Relaxed structures from a DFT study of CH3Br adsorbed on Si-terminated NbSi2(10-12)

They can include metastable forms and reference structures, such as a clean host or a free molecule. Learned potentials proposed many of the starting structures, and made any amorphous part.

A slab (BrCH3Nb27Si60), relaxed in rev-vdW-DF2 with the first 45 atoms held:
92
Lattice="14.3393 0 0 -4.658 10.7008 0 0 0 25" pbc="T T F"
Si 10.837 1.617 6
Si 6.56 2.243 6.037
Si -0.275 5.184 6
Si 9.787 5.81 6.037
Si 2.952 8.751 6
Si -1.325 9.377 6.037
Si 13.782 0.504 6.487
Si 2.67 4.071 6.487
Si 5.897 7.638 6.487
Nb 8.364 0.541 6.881
Si 4.105 1.081 6.863
Nb 11.592 4.108 6.881
Si 7.332 4.648 6.863
Nb 0.479 7.674 6.881
Si 10.559 8.215 6.863
Nb 0.284 2.986 7.313
Nb 3.511 6.553 7.313
Nb 6.738 10.12 7.313
Nb 1.702 0.082 7.744
Nb 4.929 3.648 7.744
Nb 8.156 7.215 7.744
Si 9.119 3.031 7.763
Si -1.993 6.598 7.763
Si 1.234 10.165 7.763
Si 12.238 1.901 8.138
Si 1.126 5.468 8.138
Si 4.353 9.035 8.138
Si 6.803 2.023 8.588
Si 2.526 2.649 8.626
Si 10.03 5.59 8.588
Si 5.753 6.216 8.626
Si -1.082 9.157 8.588
Si 8.981 9.783 8.626
Si 9.748 0.911 9.076
Si -1.364 4.478 9.076
Si 1.863 8.045 9.076
Nb 4.331 0.947 9.47
Si 0.071 1.487 9.451
Nb 7.558 4.514 9.47
Si 3.298 5.054 9.451
Nb 10.785 8.081 9.47
Si 6.525 8.621 9.451
Nb 10.589 3.393 9.901
Nb -0.523 6.96 9.901
Nb 2.704 10.526 9.901
Nb 12.007 0.492 10.311
Si 5.083 3.419 10.323
Nb 0.894 4.058 10.309
Si 8.331 6.994 10.344
Nb 4.114 7.63 10.305
Si -2.804 10.553 10.324
Si 8.221 2.305 10.711
Si 11.437 5.875 10.723
Si 0.334 9.438 10.708
Si 12.832 3.067 11.181
Si 5.929 5.976 11.196
Si 1.725 6.637 11.177
Si 4.946 10.21 11.184
Si 2.726 2.427 11.255
Si 9.174 9.545 11.258
Si 5.71 1.323 11.707
Si 8.926 4.899 11.735
Si -2.186 8.446 11.724
Nb 0.309 1.385 12.032
Nb 3.533 4.947 12.033
Nb 6.742 8.511 12.029
Si 10.458 1.896 12.21
Si -0.631 5.447 12.192
Si 2.578 9.031 12.21
Nb 3.362 0.2 12.408
Nb 6.581 3.765 12.413
Nb 9.8 7.337 12.492
Si 12.257 0.206 12.947
Nb 7.963 0.886 12.866
Si 1.162 3.789 12.947
Nb 11.196 4.441 12.866
Si 4.385 7.346 12.938
Nb 0.087 8.018 12.861
Si 4.208 2.635 13.207
Si 7.302 6.212 13.167
Si -3.662 9.814 13.182
Si 12.79 2.566 13.575
Si 8.929 3.279 13.607
Si 1.708 6.169 13.571
Si -2.124 6.811 13.585
Si 4.888 9.709 13.577
Si 1.039 10.428 13.601
Br 9.456 7.015 15.448
H 7.336 8.374 15.548
H 8.79 9.401 15.886
C 8.274 8.46 16.105
H 8.145 8.29 17.177

A slab (BrCH3Nb27Si60), relaxed in rev-vdW-DF2 with the first 45 atoms held:
92
Lattice="14.3393 0 0 -4.658 10.7008 0 0 0 25" pbc="T T F"
Si 10.837 1.617 6
Si 6.56 2.243 6.037
Si -0.275 5.184 6
Si 9.787 5.81 6.037
Si 2.952 8.751 6
Si -1.325 9.377 6.037
Si 13.782 0.504 6.487
Si 2.67 4.071 6.487
Si 5.897 7.638 6.487
Nb 8.364 0.541 6.881
Si 4.105 1.081 6.863
Nb 11.592 4.108 6.881
Si 7.332 4.648 6.863
Nb 0.479 7.674 6.881
Si 10.559 8.215 6.863
Nb 0.284 2.986 7.313
Nb 3.511 6.553 7.313
Nb 6.738 10.12 7.313
Nb 1.702 0.082 7.744
Nb 4.929 3.648 7.744
Nb 8.156 7.215 7.744
Si 9.119 3.031 7.763
Si -1.993 6.598 7.763
Si 1.234 10.165 7.763
Si 12.238 1.901 8.138
Si 1.126 5.468 8.138
Si 4.353 9.035 8.138
Si 6.803 2.023 8.588
Si 2.526 2.649 8.626
Si 10.03 5.59 8.588
Si 5.753 6.216 8.626
Si -1.082 9.157 8.588
Si 8.981 9.783 8.626
Si 9.748 0.911 9.076
Si -1.364 4.478 9.076
Si 1.863 8.045 9.076
Nb 4.331 0.947 9.47
Si 0.071 1.487 9.451
Nb 7.558 4.514 9.47
Si 3.298 5.054 9.451
Nb 10.785 8.081 9.47
Si 6.525 8.621 9.451
Nb 10.589 3.393 9.901
Nb -0.523 6.96 9.901
Nb 2.704 10.526 9.901
Nb 12.004 0.497 10.313
Si 5.084 3.426 10.319
Nb 0.894 4.061 10.31
Si 8.313 7.001 10.318
Nb 4.121 7.632 10.313
Si -2.803 10.558 10.319
Si 8.223 2.302 10.741
Si 11.449 5.872 10.707
Si 0.335 9.438 10.709
Si 12.836 3.069 11.18
Si 5.957 6.002 11.246
Si 1.726 6.633 11.182
Si 4.947 10.22 11.188
Si 2.728 2.434 11.251
Si 9.186 9.571 11.254
Si 5.728 1.331 11.713
Si 8.948 4.914 11.677
Si -2.179 8.463 11.712
Nb 0.312 1.387 12.036
Nb 3.541 4.95 12.036
Nb 6.771 8.517 12.029
Si 10.459 1.909 12.234
Si -0.65 5.467 12.21
Si 2.587 9.028 12.217
Nb 3.357 0.208 12.396
Nb 6.587 3.787 12.405
Nb 9.813 7.346 12.406
Si 12.274 0.234 12.945
Nb 7.981 0.885 12.946
Si 1.162 3.788 12.945
Nb 11.197 4.462 12.867
Nb 0.079 8.01 12.862
Si 4.391 7.324 12.951
Si 4.209 2.636 13.2
Si 7.43 6.209 13.202
Si -3.687 9.772 13.213
Si 4.946 9.664 13.549
Si 12.819 2.613 13.577
Si 8.914 3.38 13.576
Si 1.682 6.152 13.576
Si -2.196 6.864 13.606
Si 0.992 10.395 13.552
Br 8.166 1.006 15.815
H 6.901 3.175 16.046
H 5.788 1.752 16.182
C 6.735 2.195 16.503
H 6.847 2.213 17.59

A slab (BrCH3Nb27Si60), relaxed in rev-vdW-DF2 with the first 45 atoms held:
92
Lattice="14.3393 0 0 -4.658 10.7008 0 0 0 25" pbc="T T F"
Si 10.837 1.617 6
Si 6.56 2.243 6.037
Si -0.275 5.184 6
Si 9.787 5.81 6.037
Si 2.952 8.751 6
Si -1.325 9.377 6.037
Si 13.782 0.504 6.487
Si 2.67 4.071 6.487
Si 5.897 7.638 6.487
Nb 8.364 0.541 6.881
Si 4.105 1.081 6.863
Nb 11.592 4.108 6.881
Si 7.332 4.648 6.863
Nb 0.479 7.674 6.881
Si 10.559 8.215 6.863
Nb 0.284 2.986 7.313
Nb 3.511 6.553 7.313
Nb 6.738 10.12 7.313
Nb 1.702 0.082 7.744
Nb 4.929 3.648 7.744
Nb 8.156 7.215 7.744
Si 9.119 3.031 7.763
Si -1.993 6.598 7.763
Si 1.234 10.165 7.763
Si 12.238 1.901 8.138
Si 1.126 5.468 8.138
Si 4.353 9.035 8.138
Si 6.803 2.023 8.588
Si 2.526 2.649 8.626
Si 10.03 5.59 8.588
Si 5.753 6.216 8.626
Si -1.082 9.157 8.588
Si 8.981 9.783 8.626
Si 9.748 0.911 9.076
Si -1.364 4.478 9.076
Si 1.863 8.045 9.076
Nb 4.331 0.947 9.47
Si 0.071 1.487 9.451
Nb 7.558 4.514 9.47
Si 3.298 5.054 9.451
Nb 10.785 8.081 9.47
Si 6.525 8.621 9.451
Nb 10.589 3.393 9.901
Nb -0.523 6.96 9.901
Nb 2.704 10.526 9.901
Nb 12.004 0.497 10.314
Si 5.086 3.426 10.319
Nb 0.895 4.06 10.309
Si 8.313 7.004 10.317
Nb 4.122 7.63 10.312
Si -2.803 10.558 10.319
Si 8.222 2.301 10.744
Si 11.45 5.874 10.706
Si 0.334 9.437 10.706
Si 2.729 2.434 11.249
Si 12.836 3.068 11.178
Si 5.956 6.003 11.247
Si 1.726 6.632 11.18
Si 4.946 10.218 11.188
Si 9.185 9.572 11.255
Si 5.726 1.335 11.715
Si 8.949 4.917 11.672
Si -2.18 8.463 11.711
Nb 0.313 1.387 12.036
Nb 3.541 4.95 12.035
Nb 6.77 8.519 12.029
Si 10.457 1.908 12.234
Si -0.649 5.465 12.209
Si 2.595 9.021 12.212
Nb 3.356 0.208 12.395
Nb 6.583 3.79 12.409
Nb 9.813 7.347 12.405
Si 12.272 0.235 12.948
Si 1.164 3.787 12.945
Nb 11.2 4.463 12.862
Nb 0.078 8.006 12.858
Nb 7.977 0.884 12.95
Si 4.398 7.331 12.951
Si 4.199 2.64 13.203
Si 7.43 6.211 13.201
Si -3.686 9.773 13.212
Si 0.992 10.376 13.533
Si 12.823 2.616 13.574
Si 8.923 3.396 13.576
Si 1.685 6.152 13.574
Si -2.195 6.864 13.604
Si 4.954 9.687 13.556
Br 7.837 1.424 15.754
H 1.986 9.981 16.356
H 3.784 9.782 16.465
C 2.925 10.41 16.721
H 2.888 10.662 17.783

A slab (BrCH3Nb27Si60), relaxed in rev-vdW-DF2 with the first 45 atoms held:
92
Lattice="14.3393 0 0 -4.658 10.7008 0 0 0 25" pbc="T T F"
Si 10.837 1.617 6
Si 6.56 2.243 6.037
Si -0.275 5.184 6
Si 9.787 5.81 6.037
Si 2.952 8.751 6
Si -1.325 9.377 6.037
Si 13.782 0.504 6.487
Si 2.67 4.071 6.487
Si 5.897 7.638 6.487
Nb 8.364 0.541 6.881
Si 4.105 1.081 6.863
Nb 11.592 4.108 6.881
Si 7.332 4.648 6.863
Nb 0.479 7.674 6.881
Si 10.559 8.215 6.863
Nb 0.284 2.986 7.313
Nb 3.511 6.553 7.313
Nb 6.738 10.12 7.313
Nb 1.702 0.082 7.744
Nb 4.929 3.648 7.744
Nb 8.156 7.215 7.744
Si 9.119 3.031 7.763
Si -1.993 6.598 7.763
Si 1.234 10.165 7.763
Si 12.238 1.901 8.138
Si 1.126 5.468 8.138
Si 4.353 9.035 8.138
Si 6.803 2.023 8.588
Si 2.526 2.649 8.626
Si 10.03 5.59 8.588
Si 5.753 6.216 8.626
Si -1.082 9.157 8.588
Si 8.981 9.783 8.626
Si 9.748 0.911 9.076
Si -1.364 4.478 9.076
Si 1.863 8.045 9.076
Nb 4.331 0.947 9.47
Si 0.071 1.487 9.451
Nb 7.558 4.514 9.47
Si 3.298 5.054 9.451
Nb 10.785 8.081 9.47
Si 6.525 8.621 9.451
Nb 10.589 3.393 9.901
Nb -0.523 6.96 9.901
Nb 2.704 10.526 9.901
Nb 12.004 0.497 10.314
Si 5.085 3.426 10.318
Nb 0.894 4.061 10.31
Si 8.314 7.002 10.317
Nb 4.121 7.633 10.313
Si -2.804 10.558 10.318
Si 8.223 2.302 10.741
Si 11.45 5.874 10.707
Si 0.335 9.436 10.709
Si 2.727 2.435 11.249
Si 12.837 3.07 11.179
Si 5.953 6.003 11.247
Si 1.726 6.634 11.182
Si 4.945 10.216 11.181
Si 9.186 9.57 11.252
Si 5.729 1.331 11.711
Si 8.948 4.914 11.677
Si -2.179 8.463 11.711
Nb 0.312 1.387 12.037
Nb 3.54 4.95 12.036
Nb 6.772 8.517 12.026
Si 10.462 1.906 12.235
Si -0.649 5.465 12.211
Si 2.587 9.028 12.221
Nb 3.353 0.21 12.394
Nb 6.584 3.788 12.401
Nb 9.813 7.345 12.404
Si 12.28 0.23 12.946
Si 1.164 3.787 12.947
Nb 11.195 4.46 12.862
Nb 0.079 8.008 12.862
Nb 7.978 0.887 12.957
Si 4.397 7.329 12.951
Si 4.206 2.639 13.199
Si 7.432 6.208 13.199
Si -3.687 9.771 13.212
Si 4.964 9.686 13.543
Si 0.976 10.393 13.55
Si 12.815 2.612 13.574
Si 8.913 3.376 13.572
Si 1.682 6.151 13.576
Si -2.196 6.863 13.604
Br 7.636 0.987 15.774
H 10.089 0.721 16.299
H 9.622 2.473 16.313
C 9.363 1.463 16.647
H 9.187 1.409 17.724

A slab (BrCH3Nb27Si60), relaxed in rev-vdW-DF2 with the first 45 atoms held:
92
Lattice="14.3393 0 0 -4.658 10.7008 0 0 0 25" pbc="T T F"
Si 10.837 1.617 6
Si 6.56 2.243 6.037
Si -0.275 5.184 6
Si 9.787 5.81 6.037
Si 2.952 8.751 6
Si -1.325 9.377 6.037
Si 13.782 0.504 6.487
Si 2.67 4.071 6.487
Si 5.897 7.638 6.487
Nb 8.364 0.541 6.881
Si 4.105 1.081 6.863
Nb 11.592 4.108 6.881
Si 7.332 4.648 6.863
Nb 0.479 7.674 6.881
Si 10.559 8.215 6.863
Nb 0.284 2.986 7.313
Nb 3.511 6.553 7.313
Nb 6.738 10.12 7.313
Nb 1.702 0.082 7.744
Nb 4.929 3.648 7.744
Nb 8.156 7.215 7.744
Si 9.119 3.031 7.763
Si -1.993 6.598 7.763
Si 1.234 10.165 7.763
Si 12.238 1.901 8.138
Si 1.126 5.468 8.138
Si 4.353 9.035 8.138
Si 6.803 2.023 8.588
Si 2.526 2.649 8.626
Si 10.03 5.59 8.588
Si 5.753 6.216 8.626
Si -1.082 9.157 8.588
Si 8.981 9.783 8.626
Si 9.748 0.911 9.076
Si -1.364 4.478 9.076
Si 1.863 8.045 9.076
Nb 4.331 0.947 9.47
Si 0.071 1.487 9.451
Nb 7.558 4.514 9.47
Si 3.298 5.054 9.451
Nb 10.785 8.081 9.47
Si 6.525 8.621 9.451
Nb 10.589 3.393 9.901
Nb -0.523 6.96 9.901
Nb 2.704 10.526 9.901
Nb 12.006 0.499 10.314
Si 5.081 3.424 10.318
Nb 0.892 4.064 10.314
Si 8.312 6.993 10.318
Nb 4.121 7.628 10.31
Si -2.798 10.569 10.317
Si 8.22 2.302 10.709
Si 11.45 5.869 10.742
Si 0.337 9.441 10.707
Si 12.831 3.082 11.181
Si 5.954 6.002 11.249
Si 1.724 6.636 11.179
Si 9.181 9.57 11.247
Si 4.953 10.201 11.182
Si 2.732 2.437 11.252
Si 5.706 1.329 11.711
Si 8.956 4.898 11.711
Si -2.164 8.481 11.676
Nb 0.317 1.383 12.026
Nb 3.54 4.954 12.037
Nb 6.767 8.517 12.036
Si 10.472 1.894 12.221
Si -0.65 5.473 12.235
Si 2.578 9.031 12.211
Nb 3.359 0.212 12.404
Nb 6.581 3.776 12.394
Nb 9.811 7.355 12.401
Nb 7.964 0.874 12.861
Si 1.169 3.797 12.946
Si 4.392 7.353 12.947
Nb 0.082 8.027 12.863
Si 12.283 0.194 12.952
Nb 11.205 4.454 12.957
Si 4.198 2.637 13.212
Si 7.434 6.206 13.199
Si -3.681 9.775 13.199
Si 12.848 2.551 13.542
Si 8.863 3.259 13.551
Si 1.704 6.179 13.574
Si -2.2 6.943 13.571
Si 4.909 9.717 13.576
Si 1.032 10.43 13.604
Br 10.88 4.56 15.778
H -1.008 4.268 16.29
H -1.451 6.027 16.285
C -1.721 5.024 16.633
H -1.89 4.988 17.712
